Relaxed structures from a DFT study of these cases:
- a top La atom (originally bonded to 6 O) carrying 3 Cl and 1 PEt3 (the surface has 3 H on its O atoms) on bare hexagonal La2O3(0001)
- a top La atom (originally bonded to 6 O) carrying 3 Cl (the surface has 3 H on its O atoms) on bare hexagonal La2O3(0001)
- the etch reaction 1/2 La2O3(s) + 3 HCl(g) + PEt3(g) → LaCl3(PEt3)(g) + 1.5 H2O(g) of bulk La2O3 (P-3m1)
- the reaction La* + 3 HCl(g) + PEt3(g) → La vacancy holding 3 H + LaCl3(PEt3)(g) at a top La atom (originally bonded to 6 O) on bare hexagonal La2O3(0001)
- the reaction LaCl3* + PEt3(g) → LaCl3(PEt3)* at a top La atom (originally bonded to 6 O) on bare hexagonal La2O3(0001)
- the reaction LaCl3(PEt3)* + 3 H* (on O) → La vacancy holding 3 H + LaCl3(PEt3)(g) at a top La atom (originally bonded to 6 O) on bare hexagonal La2O3(0001)

They can include metastable forms and reference structures, such as a clean host or a free molecule. Learned potentials proposed many of the starting structures, and made any amorphous part.

A slab (H3La35O54), relaxed in r2SCAN+rVV10 with the first 45 atoms held:
92
Lattice="11.7859 0 0 -5.893 10.2069 0 0 0 30" pbc="T T F"
O 1.963 1.134 6
O 5.891 1.134 6
O 9.82 1.134 6
O -0.001 4.536 6
O 3.927 4.536 6
O 7.856 4.536 6
O -1.966 7.938 6
O 1.963 7.938 6
O 5.891 7.938 6
La -0.001 2.267 6.603
La 3.928 2.267 6.603
La 7.856 2.267 6.603
La -1.965 5.67 6.603
La 1.963 5.67 6.603
La 5.892 5.67 6.603
La -3.93 9.072 6.603
La -0.001 9.072 6.603
La 3.928 9.072 6.603
O 3.926 0 8.106
O 7.855 0 8.106
O 11.784 0 8.106
O 1.962 3.402 8.106
O 5.891 3.402 8.106
O 9.819 3.402 8.106
O -0.002 6.805 8.106
O 3.926 6.805 8.106
O 7.855 6.805 8.106
La 1.96 1.131 9.585
La 5.888 1.131 9.585
La 9.817 1.131 9.585
La -0.005 4.533 9.585
La 3.924 4.533 9.585
La 7.853 4.533 9.585
La -1.969 7.936 9.585
La 1.96 7.936 9.585
La 5.888 7.936 9.585
O -0.004 2.265 10.241
O 3.924 2.265 10.241
O 7.853 2.265 10.241
O -1.968 5.668 10.241
O 1.96 5.668 10.241
O 5.889 5.668 10.241
O -3.933 9.07 10.241
O -0.004 9.07 10.241
O 3.924 9.07 10.241
O 9.87 1.13 11.991
O 1.91 1.16 11.99
O 0.023 4.488 11.991
O 3.927 4.542 12.014
O 7.853 4.533 12.002
O 5.883 7.929 12.014
O 5.85 1.1 12.142
O 1.966 7.932 12.102
O -1.961 7.985 12.143
La -0.015 2.271 12.682
La 3.877 2.302 12.654
La 7.89 2.265 12.668
La -1.95 5.637 12.668
La 1.949 5.655 12.741
La 5.897 5.663 12.671
La -3.989 9.092 12.655
La 3.93 9.085 12.741
La 0.066 9.03 12.823
O 3.449 0.273 14.056
O 8.078 0.372 14.179
O 9.793 3.412 14.238
O 2.022 3.567 14.224
O -0.215 6.418 14.179
O 4.252 6.612 14.232
O 5.774 10.066 14.221
O 5.986 3.391 14.325
O -3.875 6.721 14.324
H -1.701 10.051 14.607
O -0.527 9.371 15.241
La 9.82 1.15 15.698
La 6.066 1.327 15.684
La -0.019 4.521 15.699
La 4.038 4.538 15.707
La -2.05 7.684 15.682
La 5.941 7.836 15.708
La 7.903 4.504 15.813
La 1.984 1.119 15.879
O 0.025 2.248 16.217
O 4 2.246 16.313
O -3.879 9.015 16.311
O 7.955 2.286 16.549
O -1.936 5.568 16.549
O 5.956 5.629 16.485
O 4.305 9.226 16.848
O 2.014 5.251 16.855
H 3.712 8.891 17.527
H 2.008 5.905 17.558
